Relaxed crystal structures

Sr2AlTa3O11 (R-3c), relaxed in r2SCAN:
{"group": "R-3c", "cell": {"a": 6.24, "c": 35.559}, "sites": [["Sr", "12c", 0, 0, 0.1732], ["Al", "6b", 0, 0, 0], ["Ta", "18e", 0.3699, 0, 0.25], ["O", "36f", 0.4254, 0.0582, 0.3037], ["O", "18e", 0.755, 0, 0.25], ["O", "12c", 0, 0, 0.0952]]}

SrThTa2O8 (C2), relaxed in r2SCAN:
{"group": "I2", "cell": {"a": 5.591, "b": 11.356, "c": 5.142, "beta": 95.74}, "sites": [["Sr", "2a", 0, 0.1185, 0], ["Th", "2b", 0, 0.3842, 0.5], ["Ta", "2a", 0, 0.652, 0], ["Ta", "2b", 0, 0.8473, 0.5], ["O", "4c", 0.77, 0.7228, 0.2106], ["O", "4c", 0.7326, 0.2865, 0.7776], ["O", "4c", 0.663, 0.4531, 0.2311], ["O", "4c", 0.8635, 0.543, 0.7573]]}

Sr6La2Al5Ta3O24 (R-3m), relaxed in r2SCAN:
{"group": "R-3m", "cell": {"a": 10.96, "c": 13.415}, "sites": [["Sr", "18h", 0.1616, -0.1616, 0.0796], ["La", "6c", 0, 0, 0.2358], ["Al", "3a", 0, 0, 0], ["Al", "3b", 0, 0, 0.5], ["Al", "9d", 0.5, 0, 0.5], ["Ta", "9e", 0.5, 0, 0], ["O", "18h", -0.0823, 0.0823, 0.0865], ["O", "18h", 0.0816, -0.0816, 0.4168], ["O", "36i", 0.2495, 0.2461, 0.2485]]}

Ba2Sr2LaAl3Ta2O15 (R-3m), relaxed in r2SCAN:
{"group": "R-3m", "cell": {"a": 5.53, "c": 33.945}, "sites": [["Ba", "6c", 0, 0, 0.299], ["Sr", "6c", 0, 0, 0.1038], ["La", "3b", 0, 0, 0.5], ["Al", "3a", 0, 0, 0], ["Al", "6c", 0, 0, 0.197], ["Ta", "6c", 0, 0, 0.4008], ["O", "18h", 0.1633, -0.1633, 0.0339], ["O", "18h", 0.4993, 0.5007, 0.1027], ["O", "9d", 0.5, 0, 0.5]]}

SrAlTh2TaO9 (P21), relaxed in r2SCAN:
{"group": "P2_1", "cell": {"a": 5.482, "b": 5.435, "c": 11.832, "beta": 103.85}, "sites": [["Sr", "2a", 0.2427, 0, -0.0021], ["Th", "2a", 0.9461, 0.4831, 0.3794], ["Th", "2a", 0.5747, 0.4992, 0.6217], ["Ta", "2a", 0.3334, 0.5119, 0.1676], ["Al", "2a", 0.1592, 0.5153, 0.8275], ["O", "2a", 0.3064, 0.5186, -0.0048], ["O", "2a", 0.3427, 0.4893, 0.3328], ["O", "2a", 0.0005, 0.5382, 0.6728], ["O", "2a", 0.2595, 0.7498, 0.511], ["O", "2a", 0.7445, 0.7505, 0.4803], ["O", "2a", 0.0573, 0.7525, 0.1513], ["O", "2a", 0.9083, 0.7445, 0.8583], ["O", "2a", 0.5818, 0.7971, 0.2037], ["O", "2a", 0.3654, 0.7929, 0.8035]]}

LiSr2La3Al2Ta2O15 (R-3c), relaxed in r2SCAN:
{"group": "R-3c", "cell": {"a": 5.531, "c": 67.626}, "sites": [["Sr", "12c", 0, 0, 0.0512], ["La", "12c", 0, 0, 0.1506], ["La", "6a", 0, 0, 0.25], ["Li", "6b", 0, 0, 0], ["Al", "12c", 0, 0, 0.0986], ["Ta", "12c", 0, 0, 0.2006], ["O", "36f", 0.44, 0.0147, 0.1497], ["O", "36f", 0.5348, -0.0064, 0.0511], ["O", "18e", 0.5479, 0, 0.25]]}

LiSr2Ac3Al2Ta2O15 (R-3c), relaxed in r2SCAN:
{"group": "R-3c", "cell": {"a": 5.568, "c": 68.597}, "sites": [["Sr", "12c", 0, 0, 0.0514], ["Ac", "12c", 0, 0, 0.1501], ["Ac", "6a", 0, 0, 0.25], ["Li", "6b", 0, 0, 0], ["Al", "12c", 0, 0, 0.0985], ["Ta", "12c", 0, 0, 0.2007], ["O", "36f", 0.4664, 0.0114, 0.1493], ["O", "36f", 0.5201, -0.0078, 0.051], ["O", "18e", 0.5227, 0, 0.25]]}
